Relaxed surfaces of Sb2SiO5 (P21)

Miller indices refer to the conventional cell with roughly a = 5.2 Å, b = 5.3 Å, c = 10.0 Å, beta = 94.0°. A slab's termination, or an adsorbate's site, needn't be the most stable one. Unless it was free, the lattice is the bulk crystal's, which may come from another functional.

A (001) slab (20 O, 8 Sb and 4 Si atoms), relaxed in r2SCAN:
32
Lattice="5.0231 0 0 0 5.2954 0 0 0 31.4851" pbc="T T F"
Sb 4.887 5.04 7.137
O 0.528 3.22 7.411
O 3.056 4.488 7.53
Sb 2.313 2.702 8.013
O 0.437 0.471 8.872
O 1.983 3.16 9.886
Si 4.956 0.443 10.414
O 4.019 1.736 10.643
O 4.141 4.384 10.727
Si 3.204 3.091 10.956
O 1.155 0.511 11.484
O 2.697 3.12 12.496
Sb 0.823 0.065 13.361
O 0.083 1.855 13.825
O 2.609 0.58 13.965
Sb 3.278 2.403 14.232
Sb 3.994 5.051 17.253
O 4.664 3.228 17.52
O 2.166 4.503 17.66
Sb 1.426 2.712 18.125
O 4.575 0.472 18.989
O 1.094 3.159 20.002
Si 4.068 0.443 20.53
O 3.131 1.736 20.758
O 3.253 4.384 20.842
Si 2.316 3.091 21.071
O 0.267 0.512 21.599
O 1.812 3.118 22.613
Sb 4.959 0.054 23.472
O 4.216 1.84 23.955
O 1.721 0.572 24.074
Sb 2.385 2.392 24.348

A (011) slab (30 O, 12 Sb and 6 Si atoms), relaxed in r2SCAN with the first 18 atoms held:
48
Lattice="5.0231 0 0 0.9246 11.4161 0 0 0 27.9834" pbc="T T F"
O 5.085 4.451 11.461
O 1.389 6.731 11.831
Si 0.877 5.353 12.519
O 2.096 4.434 13.076
Sb 3.262 8.546 13.412
Sb 1.761 2.566 13.554
O 1.477 9.32 13.59
O 4.961 5.751 13.769
O 3.546 2.271 14.292
O 2.927 7.089 14.675
O 4.003 9.785 14.785
Si 4.146 6.107 15.113
Sb 5.832 10.397 15.085
O 1.02 2.989 15.355
O 3.635 4.757 15.853
Sb 4.215 2.886 16.029
O 5.085 6.907 16.152
O 1.389 9.187 16.522
Sb 2.573 1.463 6.891
O 2.529 3.379 7.183
O 4.432 1.22 7.483
O 2.453 5.895 7.9
Sb 3.37 7.57 8.192
Si 2.233 4.382 8.423
O 1.918 0.86 8.643
O 0.694 4.209 8.881
Sb 0.061 0.538 9.208
O 2.148 8.405 9.461
O 4.626 6.974 9.557
O 3.2 4.056 9.678
Si 4.734 3.732 10.072
O 4.892 2.13 10.299
Sb 5.675 8.165 10.708
Si 0.859 7.811 17.229
O 2.069 6.904 17.806
Sb 2.828 11.16 18.191
O 4.907 8.246 18.42
Sb 1.821 5.081 18.485
O 0.069 0.248 18.613
O 3.641 4.96 19.175
O 2.793 9.519 19.249
O 2.615 0.774 19.729
Si 4.143 8.749 19.748
O 1.108 5.611 20.248
Sb 4.375 0.319 20.456
O 5.03 9.815 20.606
O 3.816 7.49 20.701
Sb 4.285 5.616 20.913
